Relaxed structures: Pnma Ni2Si(101) on R-3m Bi2Te2Se(0001)

2 cells of Ni2Si(101) on 4 of Bi2Te2Se(0001), with [010] along [10-10]; the film is strained by +0.9% and +0.8% in the plane and −0.9% along its normal. The learned potential PET-MAD placed the film on the substrate, for up to three pairs of terminations. DFT then relaxed up to 6 Å on each side of the interface, with the rest of the substrate held and the rest of the film rigid, and the same atoms of each slab alone.

The interface (24 Bi, 48 Ni, 12 Se, 24 Si and 24 Te atoms), relaxed in r2SCAN+rVV10:
132
Lattice="0 7.4588 0 -8.6126 0 0 0 0 53.76" pbc="T T F"
Te -8.604 0.005 6.588
Te -4.298 0.005 6.588
Te -6.451 3.734 6.588
Te -2.145 3.734 6.588
Bi -6.453 1.248 8.343
Bi -2.147 1.248 8.343
Bi -8.606 4.977 8.343
Bi -4.3 4.977 8.343
Se -8.608 2.49 10.194
Se -4.302 2.49 10.194
Se -6.455 6.219 10.194
Se -2.148 6.219 10.194
Bi -4.306 0 12.03
Bi 0 0 12.03
Bi -6.46 3.729 12.03
Bi -2.153 3.729 12.03
Te -6.46 1.243 13.789
Te -2.153 1.243 13.789
Te -4.306 4.973 13.789
Te 0 4.973 13.789
Te -4.306 2.486 16.893
Te 0 2.486 16.893
Te -6.46 6.216 16.893
Te -2.153 6.216 16.893
Bi -4.306 0 18.652
Bi 0 0 18.652
Bi -6.46 3.729 18.652
Bi -2.153 3.729 18.652
Se -6.46 1.243 20.499
Se -2.153 1.243 20.499
Se -4.306 4.973 20.499
Se 0 4.973 20.499
Bi -4.306 2.486 22.345
Bi 0 2.486 22.345
Bi -6.46 6.216 22.345
Bi -2.153 6.216 22.345
Te -4.306 0 24.104
Te 0 0 24.104
Te -6.46 3.729 24.104
Te -2.153 3.729 24.104
Te -6.46 1.243 27.208
Te -2.153 1.243 27.208
Te -4.306 4.973 27.208
Te 0 4.973 27.208
Bi -4.306 2.486 28.967
Bi 0 2.486 28.967
Bi -6.46 6.216 28.967
Bi -2.153 6.216 28.967
Se -4.4 0.033 30.756
Se -2.076 3.691 30.85
Se -8.588 7.433 30.78
Se -6.459 3.784 30.942
Bi -2.176 1.112 32.618
Bi -4.189 5.063 32.638
Bi -6.465 1.169 32.652
Bi -8.59 4.995 32.709
Te -4.267 2.511 34.244
Te -0.158 2.45 34.355
Te -6.246 6.188 34.543
Te -2.187 6.214 34.887
Ni -4.223 6.205 36.494
Ni -4.147 2.481 36.651
Ni -2.536 0.557 36.942
Ni -0.596 2.482 36.873
Ni -2.53 4.39 36.939
Si -7.933 0.619 36.982
Si -7.929 4.337 36.992
Ni -0.598 6.206 37.006
Ni -6.663 6.212 37.2
Ni -6.669 2.475 37.384
Si -4.977 0.616 37.528
Si -4.992 4.339 37.526
Si -2.464 2.476 38.255
Si -2.532 6.202 38.322
Ni -0.789 0.642 38.715
Ni -0.792 4.319 38.72
Ni -4.801 2.478 38.999
Ni -4.825 6.203 38.956
Ni -6.745 0.59 39.062
Ni -6.748 4.365 39.07
Si -8.106 6.208 39.234
Si -8.092 2.479 39.273
Ni -3.156 0.62 39.521
Ni -3.155 4.33 39.528
Ni -1.503 2.478 40.39
Ni -1.489 6.209 40.398
Si -5.122 0.61 40.692
Si -5.123 4.344 40.694
Ni -6.467 2.477 40.909
Ni -6.48 6.209 40.899
Ni -8.438 0.62 40.985
Ni -8.438 4.346 40.986
Ni -3.881 2.474 41.313
Ni -3.881 6.205 41.297
Si -2.136 0.615 41.58
Si -2.133 4.342 41.582
Si -8.264 2.486 42.359
Si -8.264 6.215 42.359
Ni -6.543 0.615 42.638
Ni -6.543 4.345 42.638
Ni -3.914 0.607 43.034
Ni -1.988 2.479 42.965
Ni -3.914 4.337 43.034
Ni -1.988 6.208 42.965
Si -5.275 2.476 43.211
Si -5.275 6.206 43.211
Ni -0.312 0.619 43.531
Ni -0.312 4.348 43.531
Ni -7.218 2.48 44.388
Ni -7.218 6.21 44.388
Si -2.308 0.617 44.726
Si -2.308 4.346 44.726
Ni -5.546 0.615 44.916
Ni -3.67 2.48 44.858
Ni -5.546 4.344 44.916
Ni -3.67 6.21 44.858
Ni -0.969 2.482 45.167
Ni -0.969 6.212 45.167
Si -7.895 0.616 45.626
Si -7.895 4.346 45.626
Si -5.294 2.482 46.536
Si -5.294 6.211 46.536
Ni -3.743 0.616 46.628
Ni -3.743 4.345 46.628
Ni -1.2 0.617 46.87
Ni -7.892 2.481 46.934
Ni -1.2 4.346 46.87
Ni -7.892 6.21 46.934
Si -2.445 2.481 47.017
Si -2.445 6.211 47.017
Ni -6.293 0.617 47.247
Ni -6.293 4.347 47.247

The strained slab of Pnma Ni2Si(101) alone (48 Ni and 24 Si atoms), relaxed in r2SCAN+rVV10:
72
Lattice="0 7.4588 0 -8.6126 0 0 0 0 24" pbc="T T F"
Ni -4.155 2.479 6.673
Ni -4.155 6.208 6.673
Si -7.983 0.614 6.874
Si -7.983 4.344 6.874
Ni -2.544 0.614 7.028
Ni -2.544 4.343 7.028
Ni -0.613 2.479 7.069
Ni -0.613 6.208 7.069
Ni -6.723 2.479 7.322
Ni -6.723 6.208 7.322
Si -5.123 0.614 7.372
Si -5.123 4.343 7.372
Si -2.563 2.479 8.307
Si -2.563 6.208 8.307
Ni -0.806 0.615 8.749
Ni -0.806 4.344 8.749
Ni -4.876 2.478 9.015
Ni -4.876 6.208 9.015
Ni -6.77 0.614 9.052
Ni -6.77 4.344 9.052
Si -8.121 2.479 9.256
Si -8.121 6.209 9.256
Ni -3.18 0.614 9.585
Ni -3.18 4.343 9.585
Ni -1.514 2.48 10.412
Ni -1.514 6.209 10.412
Si -5.171 0.613 10.682
Si -5.171 4.342 10.682
Ni -6.523 2.479 10.916
Ni -6.523 6.209 10.916
Ni -8.456 0.618 11.009
Ni -8.456 4.348 11.009
Ni -3.914 2.476 11.318
Ni -3.914 6.205 11.318
Si -2.151 0.615 11.607
Si -2.151 4.344 11.607
Si -8.293 2.485 12.379
Si -8.293 6.214 12.379
Ni -6.572 0.615 12.658
Ni -6.572 4.344 12.658
Ni -2.018 2.478 12.985
Ni -2.018 6.208 12.985
Ni -3.943 0.607 13.055
Ni -3.943 4.336 13.055
Si -5.304 2.476 13.232
Si -5.304 6.205 13.232
Ni -0.342 0.618 13.551
Ni -0.342 4.348 13.551
Ni -7.248 2.48 14.408
Ni -7.248 6.209 14.408
Si -2.337 0.616 14.747
Si -2.337 4.346 14.747
Ni -5.576 0.614 14.936
Ni -3.699 2.48 14.878
Ni -5.576 4.343 14.936
Ni -3.699 6.209 14.878
Ni -0.998 2.482 15.187
Ni -0.998 6.211 15.187
Si -7.925 0.616 15.646
Si -7.925 4.345 15.646
Ni -3.772 0.615 16.648
Si -5.324 2.481 16.556
Ni -3.773 4.345 16.648
Si -5.324 6.211 16.556
Ni -1.23 0.616 16.89
Ni -1.23 4.346 16.89
Ni -7.922 2.48 16.954
Si -2.475 2.481 17.037
Ni -7.922 6.21 16.954
Si -2.475 6.21 17.037
Ni -6.322 0.617 17.267
Ni -6.322 4.346 17.267

The interface (24 Bi, 48 Ni, 12 Se, 24 Si and 24 Te atoms), relaxed in r2SCAN+rVV10:
132
Lattice="0 7.4588 0 -8.6126 0 0 0 0 56" pbc="T T F"
Te -8.604 0.005 7.581
Te -4.298 0.005 7.581
Te -6.451 3.734 7.581
Te -2.145 3.734 7.581
Bi -6.453 1.248 9.336
Bi -2.147 1.248 9.336
Bi -8.606 4.977 9.336
Bi -4.3 4.977 9.336
Se -8.608 2.49 11.187
Se -4.302 2.49 11.187
Se -6.455 6.219 11.187
Se -2.148 6.219 11.187
Bi -4.306 0 13.023
Bi 0 0 13.023
Bi -6.46 3.729 13.023
Bi -2.153 3.729 13.023
Te -6.46 1.243 14.782
Te -2.153 1.243 14.782
Te -4.306 4.973 14.782
Te 0 4.973 14.782
Te -4.306 2.486 17.886
Te 0 2.486 17.886
Te -6.46 6.216 17.886
Te -2.153 6.216 17.886
Bi -4.306 0 19.645
Bi 0 0 19.645
Bi -6.46 3.729 19.645
Bi -2.153 3.729 19.645
Se -6.46 1.243 21.491
Se -2.153 1.243 21.491
Se -4.306 4.973 21.491
Se 0 4.973 21.491
Bi -4.306 2.486 23.338
Bi 0 2.486 23.338
Bi -6.46 6.216 23.338
Bi -2.153 6.216 23.338
Te -4.306 0 25.097
Te 0 0 25.097
Te -6.46 3.729 25.097
Te -2.153 3.729 25.097
Te -6.46 1.243 28.201
Te -2.153 1.243 28.201
Te -4.306 4.973 28.201
Te 0 4.973 28.201
Bi -4.306 2.486 29.96
Bi 0 2.486 29.96
Bi -6.46 6.216 29.96
Bi -2.153 6.216 29.96
Se -4.268 0.077 31.712
Se -6.58 3.764 31.792
Se -2.142 3.691 31.881
Se -8.512 7.396 31.907
Bi -6.34 0.893 33.532
Bi -0.198 4.706 33.702
Bi -2.087 1.218 33.752
Bi -5.28 5.473 34.098
Te -2.607 6.081 35.339
Te -8.517 2.29 35.571
Te -4.221 2.308 35.553
Te -7.365 6.03 36.37
Si -4.78 0.572 37.673
Si -4.819 4.242 37.775
Ni -3.131 6.128 37.764
Ni -3.157 2.433 37.904
Ni -0.525 2.388 38.016
Ni -7.035 0.46 38.121
Ni -7.046 4.31 38.167
Ni -0.514 6.136 38.199
Si -1.815 0.546 38.378
Si -1.785 4.256 38.365
Ni -5.428 2.377 38.896
Ni -5.354 6.153 38.858
Si -7.518 2.387 39.615
Ni -3.707 0.535 39.682
Ni -3.678 4.271 39.708
Si -7.444 6.122 39.758
Ni -0.181 0.529 39.984
Ni -0.181 4.255 40.001
Ni -2.041 2.394 40.121
Ni -2.085 6.138 40.15
Ni -6.199 0.543 40.54
Ni -6.176 4.238 40.535
Si -4.341 2.398 40.857
Si -4.381 6.13 40.857
Si -1.868 0.536 41.534
Si -1.872 4.262 41.535
Ni -0.093 2.388 41.733
Ni -0.116 6.126 41.754
Ni -4.209 0.529 42.188
Ni -4.21 4.267 42.195
Ni -6.128 2.394 42.268
Ni -6.151 6.122 42.264
Si -7.516 4.251 42.444
Si -7.516 0.537 42.454
Ni -2.538 2.397 42.718
Ni -2.54 6.128 42.726
Ni -0.89 0.531 43.622
Ni -0.89 4.26 43.622
Si -4.539 2.4 43.928
Si -4.539 6.129 43.928
Ni -5.895 0.535 44.084
Ni -7.838 2.399 44.123
Ni -5.895 4.264 44.084
Ni -7.838 6.128 44.123
Ni -3.302 0.534 44.514
Ni -3.302 4.263 44.514
Si -1.539 2.396 44.795
Si -1.539 6.126 44.795
Si -7.724 0.535 45.475
Si -7.724 4.264 45.475
Ni -5.973 2.401 45.789
Ni -5.973 6.13 45.789
Ni -1.433 0.532 46.14
Ni -1.433 4.261 46.14
Ni -3.303 2.401 46.26
Ni -3.303 6.13 46.26
Si -4.634 0.536 46.579
Ni -8.41 2.398 46.616
Si -4.634 4.266 46.579
Ni -8.41 6.128 46.616
Ni -6.676 0.535 47.518
Ni -6.676 4.264 47.518
Si -1.694 2.402 48.013
Si -1.694 6.131 48.013
Ni -2.96 0.537 48.068
Ni -5.011 2.398 48.051
Ni -2.96 4.266 48.068
Ni -5.011 6.128 48.051
Ni -0.327 0.535 48.347
Ni -0.327 4.265 48.347
Si -7.305 2.4 48.629
Si -7.305 6.129 48.629

The strained slab of Pnma Ni2Si(101) alone (48 Ni and 24 Si atoms), relaxed in r2SCAN+rVV10:
72
Lattice="0 7.4588 0 -8.6126 0 0 0 0 24" pbc="T T F"
Si -4.619 0.71 6.541
Si -4.619 4.439 6.541
Ni -3.007 2.575 6.755
Ni -3.007 6.304 6.755
Si -1.657 0.71 7.022
Ni -0.406 2.575 7.009
Si -1.657 4.439 7.022
Ni -0.406 6.304 7.009
Ni -6.872 0.71 7.073
Ni -6.872 4.439 7.073
Ni -5.234 2.575 7.654
Ni -5.234 6.304 7.654
Ni -3.508 0.71 8.536
Si -7.327 2.575 8.465
Ni -3.508 4.439 8.536
Si -7.327 6.304 8.465
Ni -0.082 0.71 8.78
Ni -0.082 4.439 8.78
Ni -1.916 2.575 9.004
Ni -1.916 6.304 9.004
Ni -5.997 0.71 9.381
Ni -5.997 4.44 9.381
Si -4.221 2.575 9.666
Si -4.221 6.304 9.666
Si -1.712 0.71 10.365
Si -1.712 4.439 10.365
Ni -8.537 2.575 10.551
Ni -8.537 6.304 10.551
Ni -4.04 0.71 11.028
Ni -4.04 4.439 11.028
Ni -5.976 2.575 11.095
Ni -5.976 6.304 11.095
Si -7.352 0.71 11.265
Si -7.352 4.44 11.265
Ni -2.367 2.574 11.557
Ni -2.367 6.303 11.557
Ni -0.726 0.707 12.447
Ni -0.726 4.437 12.447
Si -4.376 2.576 12.754
Si -4.376 6.306 12.754
Ni -5.732 0.711 12.909
Ni -7.675 2.576 12.948
Ni -5.732 4.441 12.909
Ni -7.675 6.305 12.948
Ni -3.138 0.711 13.339
Ni -3.138 4.44 13.339
Si -1.376 2.573 13.62
Si -1.376 6.302 13.62
Si -7.561 0.712 14.3
Si -7.561 4.441 14.3
Ni -5.81 2.578 14.614
Ni -5.81 6.307 14.614
Ni -1.269 0.708 14.966
Ni -1.269 4.438 14.966
Ni -3.14 2.578 15.085
Ni -3.14 6.307 15.085
Si -4.471 0.713 15.404
Ni -8.247 2.575 15.441
Si -4.471 4.442 15.404
Ni -8.247 6.304 15.441
Ni -6.513 0.712 16.343
Ni -6.513 4.441 16.343
Si -1.531 2.578 16.837
Si -1.531 6.308 16.837
Ni -2.797 0.714 16.893
Ni -4.848 2.575 16.876
Ni -2.797 4.443 16.893
Ni -4.848 6.304 16.876
Ni -0.164 0.712 17.172
Ni -0.164 4.442 17.172
Si -7.142 2.577 17.454
Si -7.142 6.306 17.454

The interface (24 Bi, 48 Ni, 12 Se, 24 Si and 24 Te atoms), relaxed in r2SCAN+rVV10:
132
Lattice="0 7.4588 0 -8.6126 0 0 0 0 56" pbc="T T F"
Te -8.604 0.005 7.436
Te -4.298 0.005 7.436
Te -6.451 3.734 7.436
Te -2.145 3.734 7.436
Bi -6.453 1.248 9.191
Bi -2.147 1.248 9.191
Bi -8.606 4.977 9.191
Bi -4.3 4.977 9.191
Se -8.608 2.49 11.042
Se -4.302 2.49 11.042
Se -6.455 6.219 11.042
Se -2.148 6.219 11.042
Bi -4.306 0 12.879
Bi 0 0 12.879
Bi -6.46 3.729 12.879
Bi -2.153 3.729 12.879
Te -6.46 1.243 14.638
Te -2.153 1.243 14.638
Te -4.306 4.973 14.638
Te 0 4.973 14.638
Te -4.306 2.486 17.742
Te 0 2.486 17.742
Te -6.46 6.216 17.742
Te -2.153 6.216 17.742
Bi -4.306 0 19.501
Bi 0 0 19.501
Bi -6.46 3.729 19.501
Bi -2.153 3.729 19.501
Se -6.46 1.243 21.347
Se -2.153 1.243 21.347
Se -4.306 4.973 21.347
Se 0 4.973 21.347
Bi -4.306 2.486 23.194
Bi 0 2.486 23.194
Bi -6.46 6.216 23.194
Bi -2.153 6.216 23.194
Te -4.306 0 24.953
Te 0 0 24.953
Te -6.46 3.729 24.953
Te -2.153 3.729 24.953
Te -6.46 1.243 28.057
Te -2.153 1.243 28.057
Te -4.306 4.973 28.057
Te 0 4.973 28.057
Bi -4.306 2.486 29.816
Bi 0 2.486 29.816
Bi -6.46 6.216 29.816
Bi -2.153 6.216 29.816
Se -4.338 7.442 31.589
Se -0.08 0.064 31.704
Se -2.057 3.673 31.679
Se -6.391 3.812 31.738
Bi -2.296 1.13 33.508
Bi -6.392 1.316 33.452
Bi -0.002 5.059 33.498
Bi -4.137 4.942 33.57
Te -0.137 2.469 35.066
Te -6.254 6.236 35.206
Te -4.427 2.52 35.438
Te -1.983 6.133 35.703
Ni -8.574 2.432 37.541
Ni -2.047 0.46 37.649
Si -7.281 0.589 37.637
Si -7.281 4.278 37.63
Ni -2.017 4.363 37.649
Ni -8.587 6.158 37.637
Ni -5.898 2.434 37.809
Ni -5.946 6.165 37.799
Si -4.265 0.557 38.169
Si -4.234 4.295 38.178
Si -1.822 2.419 38.92
Si -1.818 6.146 39.056
Ni -0.154 0.581 39.338
Ni -0.149 4.271 39.339
Ni -4.138 2.422 39.548
Ni -4.148 6.155 39.542
Ni -6.08 0.556 39.641
Ni -6.077 4.284 39.635
Si -7.424 2.423 39.818
Si -7.423 6.152 39.807
Ni -2.506 0.579 40.16
Ni -2.504 4.262 40.165
Ni -0.792 2.424 41.035
Ni -0.753 6.154 41.064
Si -4.467 0.55 41.306
Si -4.468 4.288 41.304
Ni -5.8 2.414 41.49
Ni -5.807 6.142 41.487
Ni -7.719 0.567 41.58
Ni -7.716 4.281 41.579
Ni -3.205 2.423 41.894
Ni -3.189 6.151 41.887
Si -1.43 0.565 42.2
Si -1.427 4.286 42.203
Si -7.596 2.424 42.95
Si -7.596 6.154 42.95
Ni -5.854 0.537 43.239
Ni -5.854 4.267 43.239
Ni -3.219 0.566 43.639
Ni -1.3 2.429 43.577
Ni -3.219 4.295 43.639
Ni -1.3 6.158 43.577
Si -4.59 2.418 43.796
Si -4.59 6.147 43.796
Ni -8.23 0.56 44.165
Ni -8.23 4.289 44.165
Ni -6.56 2.42 44.99
Ni -6.56 6.149 44.99
Si -1.626 0.559 45.337
Si -1.626 4.288 45.337
Ni -4.881 0.557 45.475
Ni -3.002 2.424 45.486
Ni -4.881 4.287 45.475
Ni -3.002 6.153 45.486
Ni -0.306 2.423 45.815
Ni -0.306 6.152 45.815
Si -7.178 0.557 46.291
Si -7.178 4.286 46.291
Si -4.952 2.421 46.832
Si -4.952 6.151 46.832
Ni -3.069 0.558 47.236
Ni -3.069 4.288 47.236
Ni -0.5 0.558 47.487
Ni -0.5 4.287 47.487
Ni -7.2 2.422 47.593
Ni -7.2 6.151 47.593
Si -1.756 2.422 47.686
Si -1.756 6.152 47.686
Ni -5.492 0.558 47.987
Ni -5.492 4.287 47.987
Ni -3.801 2.421 48.651
Ni -3.801 6.151 48.651

The strained slab of Pnma Ni2Si(101) alone (48 Ni and 24 Si atoms), relaxed in r2SCAN+rVV10:
72
Lattice="0 7.4588 0 -8.6126 0 0 0 0 25.6" pbc="T T F"
Si -7.262 0.571 7.159
Si -7.27 4.3 7.153
Ni -8.508 2.435 7.378
Ni -8.508 6.165 7.378
Ni -2.427 0.572 7.604
Ni -2.401 4.301 7.593
Si -4.638 0.571 7.679
Ni -6.043 2.442 7.655
Si -4.608 4.3 7.734
Ni -6.043 6.158 7.655
Si -1.773 2.433 8.71
Si -1.773 6.169 8.709
Ni -0.217 0.571 8.968
Ni -0.216 4.301 8.969
Ni -4.044 2.412 9.075
Ni -4.044 6.19 9.075
Ni -6.181 0.57 9.382
Ni -6.188 4.299 9.384
Si -7.507 2.433 9.556
Si -7.507 6.166 9.556
Ni -2.472 0.572 10.039
Ni -2.485 4.301 10.019
Ni -0.807 2.438 10.785
Ni -0.807 6.167 10.785
Si -4.509 0.569 10.943
Si -4.513 4.298 10.94
Ni -5.831 2.431 11.151
Ni -5.831 6.158 11.151
Ni -7.768 0.573 11.293
Ni -7.773 4.302 11.294
Ni -3.257 2.441 11.603
Ni -3.257 6.163 11.603
Si -1.418 0.575 11.988
Si -1.43 4.304 11.975
Si -7.628 2.437 12.658
Si -7.628 6.166 12.658
Ni -5.886 0.55 12.947
Ni -5.886 4.279 12.947
Ni -3.252 0.578 13.348
Ni -1.332 2.441 13.285
Ni -3.252 4.308 13.348
Ni -1.332 6.171 13.285
Si -4.623 2.43 13.504
Si -4.623 6.16 13.504
Ni -8.263 0.572 13.874
Ni -8.263 4.302 13.874
Ni -6.592 2.432 14.699
Ni -6.592 6.161 14.699
Si -1.659 0.571 15.045
Si -1.659 4.301 15.045
Ni -4.914 0.57 15.184
Ni -3.034 2.436 15.195
Ni -4.914 4.299 15.184
Ni -3.034 6.166 15.195
Ni -0.338 2.435 15.524
Ni -0.338 6.165 15.524
Si -7.21 0.569 15.999
Si -7.21 4.299 15.999
Si -4.984 2.434 16.541
Si -4.984 6.163 16.541
Ni -3.102 0.571 16.945
Ni -3.102 4.3 16.945
Ni -0.533 0.571 17.196
Ni -0.533 4.3 17.196
Ni -7.233 2.434 17.301
Ni -7.233 6.164 17.301
Si -1.788 2.435 17.395
Si -1.788 6.164 17.395
Ni -5.524 0.57 17.696
Ni -5.524 4.3 17.696
Ni -3.834 2.434 18.36
Ni -3.834 6.163 18.36
